Relaxed structures from a DFT study of an O vacancy in a stack of amorphous Al2O3 between TiN(001) electrodes with 5.2 more O per nm²

They can include metastable forms and reference structures, such as a clean host or a free molecule. Learned potentials proposed many of the starting structures, and made any amorphous part.

A periodic cell (Al68N65O113Ti65), relaxed in r2SCAN:
311
Lattice="10.79 0 0 0 10.79 0 0.1492 -0.0123 27.499" pbc="T T T"
Ti 6.305 5.927 0.03
Ti 8.802 4.17 0.068
N 0.145 4.621 0.121
Ti 2.292 5.044 0.106
N 4.299 5.484 0.107
N 8.466 6.365 0.136
Ti 10.601 6.868 0.116
Ti 8.047 8.499 0.108
N 0.948 0.556 0.163
N 5.129 1.333 0.166
N 9.289 2.19 0.153
N 2.647 2.995 0.171
N 6.773 3.834 0.167
N 5.919 7.973 0.211
N 10.099 8.856 0.203
N 3.473 9.627 0.221
N 7.603 10.479 0.152
N 1.815 7.174 0.251
N 9.687 0.113 2.214
N 3.053 0.927 2.226
Ti 5.128 1.351 2.233
N 7.196 1.759 2.215
Ti 9.279 2.146 2.235
N 0.565 2.588 2.202
Ti 2.668 2.985 2.246
N 4.71 3.412 2.249
Ti 6.748 3.803 2.239
N 8.854 4.245 2.16
Ti 0.16 4.617 2.214
N 2.227 5.069 2.208
N 6.367 5.908 2.185
Ti 8.432 6.335 2.216
N 10.526 6.746 2.208
N 3.881 7.563 2.241
Ti 5.904 7.993 2.244
N 8.022 8.414 2.199
N 1.395 9.248 2.239
N 5.537 10.063 2.226
Ti 0.958 0.548 2.252
Ti 4.307 5.477 2.257
Ti 1.845 7.173 2.278
Ti 10.114 8.874 2.281
Ti 3.468 9.648 2.258
Ti 7.61 10.501 2.252
Ti 9.69 0.103 4.347
N 0.975 0.511 4.344
N 5.13 1.336 4.339
N 9.277 2.17 4.337
N 2.636 2.998 4.342
N 6.784 3.829 4.349
Ti 8.862 4.252 4.334
N 0.147 4.663 4.333
Ti 2.217 5.074 4.33
Ti 6.374 5.897 4.332
N 8.446 6.322 4.337
Ti 10.517 6.736 4.317
N 5.956 7.978 4.35
Ti 8.031 8.396 4.32
N 7.618 10.474 4.349
Ti 3.057 0.917 4.369
Ti 7.202 1.756 4.36
Ti 0.565 2.59 4.376
Ti 4.713 3.409 4.399
N 4.297 5.486 4.368
N 1.804 7.151 4.367
Ti 3.879 7.564 4.394
N 10.105 8.817 4.367
Ti 1.387 9.224 4.352
N 3.465 9.637 4.353
Ti 5.543 10.055 4.37
Ti 0.966 0.481 6.442
Ti 5.141 1.311 6.434
Ti 9.29 2.143 6.445
Ti 2.626 2.994 6.441
Ti 0.136 4.687 6.437
Ti 8.468 6.355 6.442
Ti 5.983 7.98 6.441
Ti 3.459 9.62 6.44
Ti 7.648 10.452 6.442
N 9.698 0.087 6.478
N 3.052 0.912 6.496
N 7.212 1.743 6.495
N 0.562 2.589 6.502
N 4.711 3.405 6.51
Ti 6.798 3.831 6.468
N 8.867 4.248 6.493
N 2.212 5.072 6.508
Ti 4.288 5.497 6.485
N 6.38 5.903 6.5
N 10.51 6.738 6.467
Ti 1.763 7.15 6.472
N 3.883 7.559 6.521
N 8.036 8.397 6.499
Ti 10.098 8.806 6.476
N 1.386 9.217 6.491
N 5.55 10.042 6.497
N 1.011 0.506 8.495
N 5.125 1.318 8.499
N 9.294 2.164 8.493
N 2.634 2.976 8.517
N 6.798 3.803 8.54
N 8.432 6.346 8.524
N 1.771 7.127 8.51
N 5.987 7.971 8.535
N 10.083 8.809 8.542
N 3.479 9.62 8.521
N 7.638 10.462 8.545
Ti 0.599 2.568 8.649
Ti 4.653 3.324 8.579
Ti 8.898 4.228 8.632
N 0.129 4.687 8.581
N 4.304 5.484 8.554
Ti 3.049 0.874 8.666
Ti 7.228 1.683 8.683
Ti 2.138 5.101 8.731
Ti 6.452 5.953 8.7
Ti 3.908 7.597 8.651
Ti 5.542 10.046 8.713
Ti 1.39 9.198 8.804
Ti 9.753 0.106 8.868
Ti 7.999 8.449 8.867
Ti 10.433 6.77 8.975
O 7.154 1.906 10.505
O 4.809 3.558 10.544
O 2.503 5.121 10.548
O 6.255 5.572 10.519
O 1.545 9.031 10.521
O 9.994 0.171 10.553
O 3.106 0.936 10.591
O 0.588 2.649 10.609
O 8.629 4.126 10.553
O 3.916 7.3 10.556
O 5.564 10.016 10.563
Al 4.382 5.518 10.727
O 10.146 6.903 10.706
Al 6.787 3.767 10.782
O 7.898 8.532 10.809
Al 9.992 3.459 11.46
Al 2.632 8.125 11.525
Al 1.948 1.903 11.598
Al 4.402 0.137 11.675
Al 9.258 7.956 11.825
Al 6.842 9.631 11.934
Al 1.824 5.053 12.234
Al 10.096 0.078 12.349
Al 7.325 1.47 12.269
Al 4.516 3.26 12.347
O 3.597 9.397 12.328
O 0.078 4.617 12.442
O 8.261 10.678 12.392
O 9.158 2.231 12.453
O 6.396 3.106 12.52
O 2.571 3.368 12.457
O 4.451 5.119 12.519
O 1.945 6.852 12.521
O 1.057 0.816 12.64
O 10.424 9.098 12.563
O 5.963 0.272 12.687
O 4.081 1.557 12.787
O 6.068 8.494 13.172
O 8.645 7.705 13.509
Al 4.424 8.736 13.742
Al 9.474 2.427 14.187
O 1.828 5.038 14.193
Al 4.815 5.643 14.17
Al 10.405 8.344 14.182
O 10.117 0.565 14.263
O 9.022 4.188 14.345
Al 10.75 4.753 14.318
O 3.834 7.159 14.341
Al 1.074 1.109 14.424
Al 1.946 6.874 14.41
Al 4.255 0.969 14.483
O 0.441 2.854 14.546
O 6.534 6.067 14.469
O 10.756 6.608 14.54
Al 7.146 7.938 14.48
O 1.48 8.628 14.502
Al 2.409 3.464 14.739
O 2.716 1.755 14.777
O 4.186 4.067 14.921
O 3.916 10.033 14.868
O 8.156 1.625 15.044
Al 7.855 5.149 15.224
O 7.444 9.73 15.223
Al 8.899 10.696 15.395
O 9.864 9.092 15.688
Al 2.363 9.537 15.681
O 5.364 1.46 15.776
O 1.355 0.151 15.945
Al 6.872 2.294 15.919
O 6.137 7.987 16.112
O 6.946 3.997 16.208
O 8.706 6.332 16.231
O 10.699 4.715 16.346
O 1.67 6.693 16.298
Al 10.66 6.467 16.386
O 2.293 3.585 16.704
Al 3.974 4.123 16.741
O 4.303 5.871 16.703
Al 6.967 9.388 16.893
O 3.04 8.706 17.103
Al 5.671 6.779 17.242
O 8.872 0.054 17.253
Al 0.648 3.61 17.432
Al 2.952 6.895 17.421
O 10.661 1.992 17.493
Al 9.72 9.147 17.479
Al 0.962 0.601 17.596
Al 5.279 1.324 17.694
O 7.068 1.901 17.687
O 3.601 0.591 17.755
O 4.954 3.219 17.872
O 10.25 7.386 17.9
O 8.051 8.475 17.947
O 5.833 10.277 17.936
Al 8.435 6.721 17.959
O 0.473 9.769 18.019
Al 6.861 3.898 18.102
O 6.854 5.824 18.077
Al 4.184 9.554 18.115
Al 8.902 1.678 18.261
O 8.665 3.566 18.403
O 4.871 7.766 18.496
O 2.971 5.929 18.874
O 0.436 4.003 19.244
O 1.504 0.685 19.321
Al 3.219 0.982 19.47
O 9.112 6.129 19.581
O 5.103 1.291 19.735
Al 9.481 4.401 19.685
O 6.365 3.898 19.835
O 1.285 7.88 19.799
Al 0.895 9.73 19.758
O 3.811 9.958 19.843
Al 10.341 7.431 19.924
O 9.169 1.237 20.015
O 3.099 2.729 20.14
O 9.92 9.235 20.109
Al 5.219 7.309 20.167
Al 4.908 2.998 20.28
Al 2.415 6.645 20.305
Al 5.677 10.414 20.381
O 6.269 8.695 20.506
Al 1.582 3.563 20.591
Al 8.81 10.379 21.049
O 3.707 7.591 21.118
O 8.786 3.855 21.231
O 1.853 5.224 21.231
O 6.368 6.29 21.17
O 7.099 0.29 21.306
O 1.666 9.956 21.371
Al 6.843 4.464 21.477
Al 9.598 2.165 21.641
O 10.581 6.834 21.694
Al 3.354 9.33 21.666
O 0.533 2.75 21.776
Al 7.004 7.85 21.884
O 5.333 3.44 21.963
O 4.87 10.211 22.006
O 8.489 8.726 22.1
O 9.886 0.387 22.25
Al 0.89 5.761 22.595
Al 0.652 10.505 22.741
Al 6.028 0.454 22.834
Al 9.749 7.816 22.932
O 7.256 4.744 23.209
O 9.005 2.5 23.403
O 2.722 3.539 23.406
O 1.589 0.993 23.524
O 4.69 1.432 23.513
O 6.393 7.749 23.542
O 0.249 8.91 23.467
O 2.977 9.514 23.478
Al 1.184 2.778 23.62
Al 4.455 3.359 23.606
O 10.893 4.556 23.632
O 1.981 6.755 23.576
Al 8.955 4.366 23.712
O 4.641 5.315 23.804
O 8.999 6.466 23.768
O 7.346 10.648 23.876
Al 3.243 0.454 24.039
Al 6.236 5.974 24.04
Al 1.824 8.402 24.261
Al 8.535 1.125 24.489
Al 3.212 5.908 24.604
Al 6.946 9.062 24.694
O 4.842 3.36 25.43
O 9.724 0.286 25.478
O 0.668 2.894 25.453
O 9.164 4.54 25.546
O 3.734 7.351 25.514
O 7.432 1.869 25.625
Al 0.311 4.768 25.557
O 6.889 6.02 25.649
Al 8.728 6.49 25.57
O 8.226 8.302 25.64
O 5.638 9.733 25.623
O 3.203 0.8 25.711
O 2.118 5.1 25.703
O 10.614 6.565 25.771
O 1.538 9.142 25.766
Ti 4.87 3.383 27.15
Ti 9.842 0.117 27.244
Ti 0.73 2.518 27.295
Ti 3.966 7.561 27.287
Ti 3.219 0.925 27.429
Ti 7.312 1.735 27.36
Ti 5.632 10.011 27.372
Ti 1.54 9.274 27.491

A periodic cell (Al68N65O113Ti65), relaxed in r2SCAN:
311
Lattice="10.79 0 0 0 10.79 0 0.1492 -0.0123 27.499" pbc="T T T"
Ti 6.287 5.958 0.026
Ti 1.357 9.318 0.005
N 9.269 2.205 0.14
Ti 8.783 4.194 0.075
N 0.131 4.633 0.115
Ti 2.28 5.055 0.106
N 4.279 5.521 0.072
N 8.463 6.38 0.127
Ti 10.587 6.881 0.122
Ti 8.044 8.511 0.114
N 7.584 10.493 0.145
N 0.925 0.579 0.179
N 5.116 1.348 0.163
N 2.632 3.014 0.176
N 6.76 3.851 0.151
N 1.797 7.2 0.241
N 5.894 7.996 0.185
N 10.081 8.871 0.209
N 3.459 9.635 0.206
N 8.839 4.26 2.15
N 9.671 0.128 2.208
N 3.039 0.941 2.222
Ti 5.119 1.362 2.233
N 7.183 1.774 2.202
Ti 9.262 2.162 2.228
N 0.549 2.603 2.195
Ti 2.654 3.005 2.249
N 4.697 3.43 2.227
Ti 6.735 3.819 2.23
Ti 0.146 4.629 2.21
N 2.213 5.086 2.2
Ti 4.292 5.5 2.247
N 6.353 5.926 2.167
Ti 8.422 6.35 2.209
N 10.512 6.76 2.203
N 3.865 7.578 2.219
Ti 5.889 8.01 2.23
N 8.007 8.428 2.193
N 1.379 9.264 2.24
N 5.522 10.077 2.208
Ti 7.591 10.515 2.245
Ti 0.942 0.566 2.255
Ti 1.828 7.188 2.274
Ti 10.098 8.888 2.282
Ti 3.458 9.656 2.254
Ti 9.677 0.115 4.341
N 0.962 0.524 4.343
N 5.118 1.349 4.334
N 9.264 2.182 4.33
N 2.626 3.011 4.341
N 6.771 3.841 4.339
Ti 8.848 4.263 4.316
N 0.135 4.674 4.327
Ti 2.208 5.087 4.319
Ti 6.361 5.909 4.316
N 8.433 6.334 4.329
Ti 10.507 6.748 4.31
N 5.943 7.991 4.337
Ti 8.018 8.408 4.31
Ti 1.374 9.239 4.345
N 3.453 9.649 4.344
N 7.605 10.486 4.343
Ti 3.045 0.93 4.359
Ti 7.189 1.769 4.351
Ti 0.552 2.602 4.368
Ti 4.704 3.424 4.377
N 4.285 5.498 4.357
N 1.793 7.164 4.358
Ti 3.864 7.576 4.377
N 10.092 8.829 4.365
Ti 5.531 10.067 4.356
Ti 0.956 0.493 6.44
Ti 5.127 1.323 6.425
Ti 9.285 2.152 6.438
Ti 2.618 3.002 6.435
Ti 0.126 4.691 6.426
Ti 8.463 6.362 6.43
Ti 5.974 7.992 6.429
Ti 3.449 9.634 6.427
Ti 7.635 10.461 6.436
N 9.687 0.097 6.472
N 3.042 0.922 6.489
N 7.203 1.752 6.482
N 0.553 2.597 6.495
N 4.702 3.413 6.503
Ti 6.788 3.84 6.458
N 8.858 4.256 6.483
N 2.203 5.082 6.49
Ti 4.28 5.5 6.477
N 6.371 5.912 6.48
N 10.5 6.747 6.456
Ti 1.751 7.161 6.46
N 3.874 7.568 6.503
N 8.026 8.406 6.489
Ti 10.086 8.819 6.471
N 1.375 9.227 6.481
N 5.54 10.053 6.483
N 1.001 0.511 8.494
N 5.116 1.324 8.491
N 9.289 2.169 8.487
N 2.629 2.98 8.514
N 6.799 3.81 8.512
N 4.298 5.492 8.538
N 8.429 6.353 8.511
N 1.76 7.141 8.486
N 5.98 7.978 8.512
N 10.073 8.816 8.541
N 3.465 9.627 8.504
N 7.629 10.467 8.541
Ti 4.646 3.318 8.628
Ti 8.891 4.233 8.647
N 0.118 4.692 8.565
Ti 3.896 7.618 8.639
Ti 3.039 0.875 8.671
Ti 7.225 1.695 8.669
Ti 0.586 2.574 8.662
Ti 2.123 5.113 8.721
Ti 6.455 5.959 8.683
Ti 5.532 10.051 8.723
Ti 1.383 9.197 8.812
Ti 9.75 0.109 8.885
Ti 7.99 8.456 8.86
Ti 10.423 6.776 8.967
O 7.16 1.916 10.479
O 4.831 3.572 10.522
O 2.464 5.182 10.505
O 6.274 5.585 10.482
O 3.902 7.317 10.518
O 1.549 8.994 10.524
O 5.52 9.969 10.549
O 10.002 0.157 10.57
O 3.102 0.907 10.589
O 0.567 2.634 10.595
O 8.633 4.128 10.556
Al 4.376 5.52 10.653
O 10.142 6.897 10.7
Al 6.76 3.77 10.801
O 7.889 8.524 10.803
Al 9.994 3.455 11.482
Al 2.63 8.089 11.545
Al 1.97 1.913 11.59
Al 4.378 0.134 11.701
Al 9.261 7.962 11.817
Al 6.83 9.625 11.924
Al 7.324 1.461 12.233
Al 1.88 5.005 12.243
O 2.646 3.387 12.265
Al 10.105 0.063 12.382
O 9.126 2.215 12.436
O 4.458 5.244 12.402
O 3.586 9.368 12.35
O 8.262 10.65 12.395
O 6.396 3.107 12.512
O 0.14 4.559 12.478
O 5.969 0.294 12.589
Al 4.493 3.328 12.576
O 1.977 6.8 12.568
O 10.452 9.075 12.562
O 1.06 0.876 12.675
O 4.024 1.516 12.854
O 6.055 8.517 13.208
O 8.659 7.698 13.504
Al 4.4 8.74 13.782
Al 4.884 5.66 14.049
Al 9.368 2.411 14.179
Al 10.423 8.292 14.172
O 10.092 0.512 14.254
O 8.987 4.197 14.291
O 1.907 4.933 14.3
Al 1.038 1.24 14.45
Al 10.79 4.635 14.355
O 6.575 6.071 14.43
Al 1.961 6.808 14.449
O 3.862 7.134 14.402
Al 4.116 1.021 14.548
O 4.426 3.963 14.487
O 10.784 6.54 14.537
Al 7.155 7.906 14.476
O 1.483 8.566 14.534
O 0.236 2.813 14.645
O 2.662 1.951 14.887
O 3.848 10.06 14.884
O 8.093 1.567 15.044
Al 2.811 3.666 15.166
Al 7.863 5.133 15.212
O 7.435 9.658 15.277
Al 8.89 10.645 15.389
O 9.867 9.022 15.691
Al 2.309 9.53 15.699
O 5.322 1.448 15.765
O 1.347 0.19 15.924
Al 6.815 2.31 15.875
O 6.114 7.87 16.145
O 7.002 3.982 16.231
O 8.677 6.331 16.241
O 10.647 4.693 16.355
Al 10.628 6.441 16.37
O 1.643 6.663 16.36
O 4.204 5.662 16.809
O 2.284 3.655 16.941
Al 6.9 9.28 16.908
O 3.052 8.688 17.106
Al 5.606 6.601 17.204
O 8.981 0.036 17.253
Al 2.969 6.875 17.42
Al 0.544 3.6 17.465
Al 9.747 9.104 17.476
Al 0.906 0.549 17.584
Al 5.245 1.316 17.607
O 10.654 1.967 17.607
O 3.577 0.588 17.746
O 7.038 1.834 17.669
O 5.002 3.2 17.909
O 10.238 7.328 17.913
O 0.574 9.665 17.945
O 5.787 10.26 17.878
Al 8.386 6.698 17.968
O 8.055 8.468 17.97
Al 6.815 3.824 18.111
Al 3.56 4.193 18.06
O 6.82 5.751 18.13
Al 4.164 9.555 18.139
Al 8.861 1.617 18.242
O 8.64 3.478 18.421
O 4.832 7.653 18.49
O 2.995 5.722 18.89
O 0.311 4.125 19.227
O 1.519 0.594 19.324
Al 3.12 1.279 19.314
O 2.825 3.026 19.548
O 9.054 6.119 19.594
Al 9.383 4.391 19.694
O 1.424 7.729 19.669
Al 1.083 9.594 19.677
O 4.857 1.275 19.83
Al 10.431 7.317 19.828
O 3.873 9.779 19.889
O 9.029 1.082 20.038
O 6.561 3.724 19.954
O 10.099 9.128 20.004
Al 5.302 7.41 20.158
Al 2.515 6.545 20.342
Al 1.469 3.624 20.497
O 6.36 8.817 20.509
Al 5.501 10.428 20.512
Al 5.835 2.369 20.789
Al 9.143 10.259 20.945
O 6.445 6.366 21.132
O 3.788 7.489 21.149
O 1.847 5.193 21.242
O 8.861 3.831 21.292
O 6.64 0.884 21.428
O 1.702 9.8 21.35
Al 6.875 4.589 21.515
O 10.619 6.85 21.629
Al 9.636 2.118 21.681
O 0.565 2.728 21.724
Al 3.366 9.227 21.725
Al 7.083 7.916 21.882
O 8.578 8.808 22.002
O 5.506 3.424 22.142
O 10.038 0.338 22.185
O 4.905 10.036 22.163
Al 0.867 5.763 22.582
Al 0.78 10.413 22.772
Al 9.825 7.853 22.891
Al 5.905 0.433 23.026
O 7.334 4.845 23.211
O 9.034 2.443 23.41
O 2.738 3.599 23.431
O 1.588 1.018 23.501
O 4.563 1.427 23.542
O 1.98 6.728 23.529
O 6.458 7.778 23.522
O 0.309 8.868 23.511
O 2.901 9.531 23.51
Al 1.206 2.802 23.622
O 10.889 4.534 23.602
Al 4.464 3.372 23.67
Al 8.988 4.316 23.7
O 9.054 6.558 23.742
O 4.673 5.354 23.826
O 7.371 10.617 23.823
Al 3.164 0.443 24.11
Al 6.265 6.016 24.052
Al 1.932 8.314 24.416
Al 8.52 1.106 24.515
Al 3.185 5.874 24.572
Al 6.962 9.07 24.717
O 0.665 2.903 25.444
O 3.509 7.437 25.435
O 9.708 0.276 25.486
O 4.847 3.372 25.452
O 9.167 4.562 25.512
Al 8.757 6.522 25.542
O 7.38 1.853 25.596
Al 0.304 4.772 25.57
O 6.909 6.064 25.646
O 8.239 8.325 25.65
O 5.626 9.775 25.577
O 2.106 5.096 25.7
O 3.155 0.832 25.755
O 10.634 6.575 25.767
O 1.481 9.25 25.778
Ti 4.863 3.401 27.181
Ti 9.822 0.131 27.259
Ti 0.713 2.528 27.3
Ti 3.907 7.592 27.272
Ti 7.293 1.749 27.353
Ti 5.616 10.023 27.361
Ti 3.206 0.953 27.474

A periodic cell (Al68N65O113Ti65), relaxed in HSE06:
311
Lattice="10.79 0 0 0 10.79 0 0.1492 -0.0123 27.499" pbc="T T T"
Ti 6.289 5.946 0.044
Ti 1.376 9.283 -0.003
Ti 8.796 4.133 0.095
N 0.144 4.611 0.146
Ti 2.288 5.038 0.124
N 4.29 5.481 0.095
Ti 10.603 6.836 0.141
Ti 8.063 8.5 0.118
N 0.95 0.553 0.186
N 5.122 1.323 0.186
N 9.276 2.183 0.17
N 2.652 2.986 0.191
N 6.775 3.827 0.185
N 8.458 6.359 0.158
N 5.905 7.955 0.221
N 10.087 8.833 0.227
N 3.458 9.625 0.227
N 7.598 10.455 0.174
N 1.793 7.17 0.264
N 9.678 0.107 2.196
N 3.049 0.923 2.229
Ti 5.144 1.365 2.241
N 7.19 1.747 2.216
N 0.557 2.584 2.198
N 4.705 3.402 2.229
Ti 6.708 3.821 2.247
N 8.848 4.241 2.156
Ti 0.163 4.594 2.244
N 2.222 5.059 2.204
N 6.356 5.907 2.169
Ti 8.407 6.355 2.231
N 10.52 6.736 2.214
N 3.866 7.557 2.219
N 8.015 8.404 2.195
N 1.389 9.246 2.233
N 5.527 10.049 2.229
Ti 0.927 0.536 2.262
Ti 9.249 2.104 2.264
Ti 2.695 2.969 2.26
Ti 4.313 5.452 2.277
Ti 1.855 7.176 2.293
Ti 5.872 7.961 2.253
Ti 10.13 8.9 2.295
Ti 3.427 9.661 2.269
Ti 7.635 10.468 2.267
Ti 9.678 0.122 4.334
N 0.974 0.509 4.34
N 5.118 1.332 4.327
N 9.274 2.168 4.33
N 2.627 2.994 4.332
N 6.779 3.818 4.34
Ti 8.893 4.242 4.323
N 0.142 4.659 4.322
Ti 2.171 5.092 4.318
Ti 6.389 5.891 4.309
N 8.438 6.316 4.325
Ti 10.492 6.684 4.308
N 5.955 7.977 4.334
Ti 7.994 8.399 4.316
Ti 1.403 9.199 4.341
N 3.457 9.629 4.339
N 7.608 10.475 4.344
Ti 3.074 0.877 4.367
Ti 7.179 1.743 4.351
Ti 0.569 2.627 4.363
Ti 4.688 3.378 4.39
N 4.288 5.485 4.36
N 1.792 7.151 4.354
Ti 3.892 7.602 4.378
N 10.092 8.808 4.354
Ti 5.517 10.065 4.358
Ti 0.922 0.47 6.425
Ti 5.157 1.351 6.405
Ti 9.265 2.113 6.41
Ti 2.651 2.99 6.412
Ti 6.754 3.859 6.446
Ti 0.138 4.679 6.388
Ti 8.456 6.38 6.406
N 10.503 6.734 6.439
Ti 1.763 7.156 6.439
Ti 5.955 7.949 6.401
Ti 3.416 9.639 6.401
Ti 7.682 10.425 6.414
N 9.689 0.086 6.474
N 3.044 0.912 6.483
N 7.206 1.736 6.476
N 0.555 2.585 6.484
N 4.704 3.398 6.509
N 8.864 4.247 6.471
N 2.199 5.07 6.484
Ti 4.294 5.46 6.466
N 6.379 5.911 6.477
N 3.876 7.562 6.495
N 8.024 8.397 6.486
Ti 10.11 8.829 6.453
N 1.382 9.218 6.476
N 5.541 10.041 6.465
N 1.004 0.503 8.465
N 5.113 1.329 8.468
N 9.29 2.158 8.456
N 2.632 2.976 8.488
N 6.796 3.811 8.484
N 0.118 4.692 8.542
N 4.296 5.486 8.506
N 8.425 6.353 8.481
N 1.755 7.138 8.456
N 5.981 7.969 8.491
N 10.079 8.819 8.511
N 3.458 9.621 8.482
N 7.637 10.468 8.513
Ti 3.038 0.853 8.643
Ti 7.225 1.679 8.636
Ti 0.588 2.597 8.627
Ti 4.62 3.295 8.602
Ti 8.917 4.213 8.607
Ti 3.922 7.633 8.609
Ti 2.103 5.122 8.692
Ti 6.476 5.956 8.659
Ti 5.524 10.052 8.686
Ti 7.97 8.471 8.821
Ti 1.391 9.169 8.785
Ti 9.768 0.118 8.865
Ti 10.4 6.767 8.936
O 7.163 1.925 10.436
O 6.271 5.587 10.441
O 10.008 0.17 10.54
O 4.814 3.578 10.493
O 8.64 4.13 10.506
O 2.455 5.182 10.475
O 3.906 7.316 10.48
O 1.555 8.986 10.488
O 5.517 9.995 10.511
O 3.099 0.937 10.576
O 0.561 2.66 10.569
Al 4.371 5.518 10.613
Al 6.759 3.774 10.734
O 10.122 6.926 10.659
O 7.891 8.553 10.774
Al 9.987 3.476 11.457
Al 2.645 8.096 11.506
Al 1.95 1.937 11.563
Al 4.381 0.167 11.676
Al 9.26 7.995 11.791
Al 6.834 9.662 11.872
Al 7.321 1.496 12.191
Al 1.86 5.027 12.204
O 2.63 3.403 12.277
O 3.589 9.388 12.314
Al 10.095 0.093 12.355
O 9.11 2.265 12.437
O 4.471 5.252 12.375
O 8.262 10.693 12.363
O 5.975 0.32 12.548
O 6.396 3.134 12.459
Al 4.501 3.347 12.518
O 0.117 4.589 12.466
O 1.978 6.819 12.541
O 10.436 9.108 12.561
O 1.038 0.908 12.662
O 4.059 1.552 12.861
O 6.067 8.553 13.175
O 8.662 7.724 13.496
Al 4.414 8.777 13.738
Al 4.877 5.688 14.024
Al 9.365 2.451 14.179
Al 10.401 8.326 14.174
O 10.074 0.572 14.25
O 8.983 4.233 14.34
Al 10.779 4.679 14.346
O 1.88 4.977 14.273
Al 1.018 1.256 14.441
Al 1.964 6.847 14.421
O 3.866 7.175 14.359
O 4.392 4.005 14.494
O 6.559 6.117 14.468
Al 7.157 7.973 14.457
O 1.477 8.597 14.512
Al 4.147 1.069 14.562
O 0.249 2.856 14.63
O 10.786 6.577 14.564
O 3.876 10.099 14.848
O 2.65 1.938 14.861
Al 2.744 3.653 15.048
O 8.085 1.637 15.079
Al 7.85 5.175 15.243
O 7.441 9.723 15.242
Al 8.885 10.71 15.393
Al 2.33 9.574 15.638
O 9.864 9.096 15.685
O 1.358 0.203 15.93
O 5.286 1.525 15.868
Al 6.809 2.347 15.942
O 6.131 7.984 16.133
O 6.949 4.04 16.281
O 8.703 6.334 16.265
O 10.703 4.721 16.41
Al 10.676 6.464 16.398
O 1.698 6.699 16.354
O 4.267 5.784 16.729
O 2.326 3.664 16.899
Al 6.975 9.374 16.905
O 3.042 8.775 17.074
Al 5.672 6.712 17.178
O 8.858 0.062 17.264
Al 3.009 7 17.415
Al 0.583 3.586 17.489
Al 9.729 9.145 17.47
Al 1 0.579 17.615
O 10.685 1.954 17.56
O 7.016 1.952 17.728
Al 3.646 4.436 17.736
O 3.596 0.607 17.81
Al 5.267 1.33 17.752
O 10.253 7.389 17.907
O 5.828 10.261 17.936
Al 8.447 6.729 17.982
O 8.065 8.484 17.963
O 0.49 9.752 18.014
O 6.84 5.851 18.141
Al 4.177 9.588 18.113
O 4.873 3.288 18.202
Al 6.934 3.908 18.155
Al 8.917 1.648 18.3
O 8.724 3.531 18.432
O 4.754 7.665 18.464
O 2.995 5.731 18.829
O 0.456 3.963 19.305
O 1.531 0.623 19.357
Al 3.238 0.944 19.541
O 9.149 6.092 19.577
Al 9.504 4.367 19.744
O 1.366 7.766 19.699
O 5.125 1.237 19.786
Al 0.938 9.676 19.755
O 6.502 3.856 19.896
Al 10.391 7.382 19.91
O 3.844 9.913 19.856
O 9.179 1.194 20.05
Al 5.287 7.271 20.134
O 9.994 9.176 20.125
O 3.11 2.696 20.164
Al 4.979 2.977 20.238
Al 2.456 6.541 20.299
Al 5.71 10.358 20.401
O 6.322 8.645 20.457
Al 1.588 3.481 20.661
O 3.75 7.502 21.062
Al 8.866 10.321 21.079
O 1.889 5.159 21.237
O 6.398 6.267 21.185
O 7.133 0.215 21.328
O 8.853 3.826 21.299
O 1.708 9.839 21.374
Al 6.862 4.441 21.529
Al 9.629 2.102 21.695
O 10.641 6.794 21.679
Al 3.39 9.244 21.692
O 0.555 2.689 21.837
O 5.323 3.448 21.95
Al 7.035 7.826 21.895
O 4.925 10.101 22.02
O 8.539 8.672 22.093
O 9.961 0.316 22.258
Al 0.921 5.711 22.61
Al 6.054 0.381 22.85
Al 0.718 10.4 22.783
Al 9.814 7.772 22.943
O 7.277 4.71 23.243
O 9.008 2.44 23.434
O 2.738 3.498 23.426
O 1.63 0.935 23.535
O 4.715 1.379 23.488
O 0.331 8.817 23.506
O 3.019 9.471 23.496
Al 4.471 3.324 23.617
O 2.021 6.691 23.561
O 6.423 7.724 23.55
Al 1.214 2.719 23.684
Al 8.985 4.324 23.73
O 10.909 4.522 23.652
O 9.028 6.438 23.777
O 4.664 5.296 23.85
O 7.365 10.605 23.903
Al 3.274 0.41 24.068
Al 6.262 5.951 24.062
Al 1.978 8.307 24.389
Al 8.525 1.096 24.55
Al 3.214 5.86 24.63
Al 6.957 9.029 24.732
O 4.838 3.323 25.45
O 9.716 0.272 25.53
O 0.676 2.868 25.491
O 3.551 7.401 25.488
O 9.171 4.515 25.566
Al 0.312 4.738 25.584
Al 8.745 6.464 25.588
O 3.23 0.794 25.73
O 7.415 1.837 25.665
O 2.119 5.066 25.731
O 6.897 6.013 25.67
O 8.238 8.275 25.669
O 5.649 9.695 25.657
O 10.622 6.535 25.804
O 1.516 9.192 25.784
Ti 4.869 3.363 27.16
Ti 9.833 0.133 27.286
Ti 0.725 2.519 27.35
Ti 3.919 7.561 27.311
Ti 3.218 0.912 27.442
Ti 7.31 1.71 27.394
Ti 5.621 9.98 27.404
